Relaxed structures from a DFT study of Ag on Pt's site in Pt (Fm-3m)

They can include metastable forms and reference structures, such as a clean host or a free molecule. Learned potentials proposed many of the starting structures, and made any amorphous part.

The perfect supercell (Pt108, net moment 29 μB), relaxed in r2SCAN:
108
Lattice="0 0 11.821 11.821 0 0 0 11.821 0" pbc="T T T"
Pt 0 0 0
Pt 3.94 0 0
Pt 7.881 0 0
Pt 1.97 1.97 0
Pt 5.91 1.97 0
Pt 9.851 1.97 0
Pt 0 3.94 0
Pt 3.94 3.94 0
Pt 7.881 3.94 0
Pt 1.97 5.91 0
Pt 5.91 5.91 0
Pt 9.851 5.91 0
Pt 0 7.881 0
Pt 3.94 7.881 0
Pt 7.881 7.881 0
Pt 1.97 9.851 0
Pt 5.91 9.851 0
Pt 9.851 9.851 0
Pt 1.97 0 1.97
Pt 5.91 0 1.97
Pt 9.851 0 1.97
Pt 0 1.97 1.97
Pt 3.94 1.97 1.97
Pt 7.881 1.97 1.97
Pt 1.97 3.94 1.97
Pt 5.91 3.94 1.97
Pt 9.851 3.94 1.97
Pt 0 5.91 1.97
Pt 3.94 5.91 1.97
Pt 7.881 5.91 1.97
Pt 1.97 7.881 1.97
Pt 5.91 7.881 1.97
Pt 9.851 7.881 1.97
Pt 0 9.851 1.97
Pt 3.94 9.851 1.97
Pt 7.881 9.851 1.97
Pt 0 0 3.94
Pt 3.94 0 3.94
Pt 7.881 0 3.94
Pt 1.97 1.97 3.94
Pt 5.91 1.97 3.94
Pt 9.851 1.97 3.94
Pt 0 3.94 3.94
Pt 3.94 3.94 3.94
Pt 7.881 3.94 3.94
Pt 1.97 5.91 3.94
Pt 5.91 5.91 3.94
Pt 9.851 5.91 3.94
Pt 0 7.881 3.94
Pt 3.94 7.881 3.94
Pt 7.881 7.881 3.94
Pt 1.97 9.851 3.94
Pt 5.91 9.851 3.94
Pt 9.851 9.851 3.94
Pt 1.97 0 5.91
Pt 5.91 0 5.91
Pt 9.851 0 5.91
Pt 0 1.97 5.91
Pt 3.94 1.97 5.91
Pt 7.881 1.97 5.91
Pt 1.97 3.94 5.91
Pt 5.91 3.94 5.91
Pt 9.851 3.94 5.91
Pt 0 5.91 5.91
Pt 3.94 5.91 5.91
Pt 7.881 5.91 5.91
Pt 1.97 7.881 5.91
Pt 5.91 7.881 5.91
Pt 9.851 7.881 5.91
Pt 0 9.851 5.91
Pt 3.94 9.851 5.91
Pt 7.881 9.851 5.91
Pt 0 0 7.881
Pt 3.94 0 7.881
Pt 7.881 0 7.881
Pt 1.97 1.97 7.881
Pt 5.91 1.97 7.881
Pt 9.851 1.97 7.881
Pt 0 3.94 7.881
Pt 3.94 3.94 7.881
Pt 7.881 3.94 7.881
Pt 1.97 5.91 7.881
Pt 5.91 5.91 7.881
Pt 9.851 5.91 7.881
Pt 0 7.881 7.881
Pt 3.94 7.881 7.881
Pt 7.881 7.881 7.881
Pt 1.97 9.851 7.881
Pt 5.91 9.851 7.881
Pt 9.851 9.851 7.881
Pt 1.97 0 9.851
Pt 5.91 0 9.851
Pt 9.851 0 9.851
Pt 0 1.97 9.851
Pt 3.94 1.97 9.851
Pt 7.881 1.97 9.851
Pt 1.97 3.94 9.851
Pt 5.91 3.94 9.851
Pt 9.851 3.94 9.851
Pt 0 5.91 9.851
Pt 3.94 5.91 9.851
Pt 7.881 5.91 9.851
Pt 1.97 7.881 9.851
Pt 5.91 7.881 9.851
Pt 9.851 7.881 9.851
Pt 0 9.851 9.851
Pt 3.94 9.851 9.851
Pt 7.881 9.851 9.851

A periodic cell (AgPt107, net moment 26.8 μB), relaxed in r2SCAN:
108
Lattice="0 0 11.821 11.821 0 0 0 11.821 0" pbc="T T T"
Pt 3.945 0 0
Ag 7.881 0 0
Pt 11.816 0 0
Pt 1.97 1.971 0
Pt 5.903 1.978 0
Pt 9.859 1.978 0
Pt 7.881 3.935 0
Pt 0.016 3.957 0
Pt 3.924 3.957 0
Pt 1.97 5.91 0
Pt 5.909 5.91 0
Pt 9.852 5.91 0
Pt 0.016 7.864 0
Pt 3.924 7.864 0
Pt 7.881 7.886 0
Pt 1.97 9.85 0
Pt 5.903 9.843 0
Pt 9.859 9.843 0
Pt 1.97 0 1.971
Pt 5.903 0 1.978
Pt 9.859 0 1.978
Pt 3.943 1.967 1.967
Pt 7.881 1.978 1.978
Pt 11.818 1.967 1.967
Pt 1.97 3.939 1.976
Pt 5.914 3.938 1.967
Pt 9.848 3.938 1.967
Pt 3.942 5.91 1.976
Pt 7.881 5.91 1.971
Pt 11.819 5.91 1.976
Pt 1.97 7.882 1.976
Pt 5.914 7.883 1.967
Pt 9.848 7.883 1.967
Pt 7.881 9.843 1.978
Pt 3.943 9.854 1.967
Pt 11.818 9.854 1.967
Pt 7.881 0 3.935
Pt 1.97 1.976 3.939
Pt 5.914 1.967 3.938
Pt 9.848 1.967 3.938
Pt 3.944 3.937 3.937
Pt 11.818 3.937 3.937
Pt 1.97 5.91 3.942
Pt 5.905 5.91 3.939
Pt 9.857 5.91 3.939
Pt 3.944 7.884 3.937
Pt 11.818 7.884 3.937
Pt 1.97 9.845 3.939
Pt 5.914 9.854 3.938
Pt 9.848 9.854 3.938
Pt 0.016 0 3.957
Pt 3.924 0 3.957
Pt 7.881 3.957 3.957
Pt 7.881 7.864 3.957
Pt 1.97 0 5.91
Pt 5.909 0 5.91
Pt 9.852 0 5.91
Pt 3.942 1.976 5.91
Pt 7.881 1.971 5.91
Pt 11.819 1.976 5.91
Pt 1.97 3.942 5.91
Pt 5.905 3.939 5.91
Pt 9.857 3.939 5.91
Pt 0.002 5.91 5.91
Pt 3.939 5.91 5.91
Pt 7.881 5.91 5.91
Pt 1.97 7.879 5.91
Pt 5.905 7.882 5.91
Pt 9.857 7.882 5.91
Pt 3.942 9.845 5.91
Pt 7.881 9.85 5.91
Pt 11.819 9.845 5.91
Pt 0.016 0 7.864
Pt 3.924 0 7.864
Pt 7.881 0 7.886
Pt 1.97 1.976 7.882
Pt 5.914 1.967 7.883
Pt 9.848 1.967 7.883
Pt 3.944 3.937 7.884
Pt 11.818 3.937 7.884
Pt 7.881 3.957 7.864
Pt 1.97 5.91 7.879
Pt 5.905 5.91 7.882
Pt 9.857 5.91 7.882
Pt 3.944 7.884 7.884
Pt 7.881 7.864 7.864
Pt 11.818 7.884 7.884
Pt 1.97 9.845 7.882
Pt 5.914 9.854 7.883
Pt 9.848 9.854 7.883
Pt 1.97 0 9.85
Pt 5.903 0 9.843
Pt 9.859 0 9.843
Pt 7.881 1.978 9.843
Pt 1.97 3.939 9.845
Pt 3.942 5.91 9.845
Pt 7.881 5.91 9.85
Pt 11.819 5.91 9.845
Pt 1.97 7.882 9.845
Pt 7.881 9.843 9.843
Pt 3.943 1.967 9.854
Pt 11.818 1.967 9.854
Pt 5.914 3.938 9.854
Pt 9.848 3.938 9.854
Pt 5.914 7.883 9.854
Pt 9.848 7.883 9.854
Pt 3.943 9.854 9.854
Pt 11.818 9.854 9.854
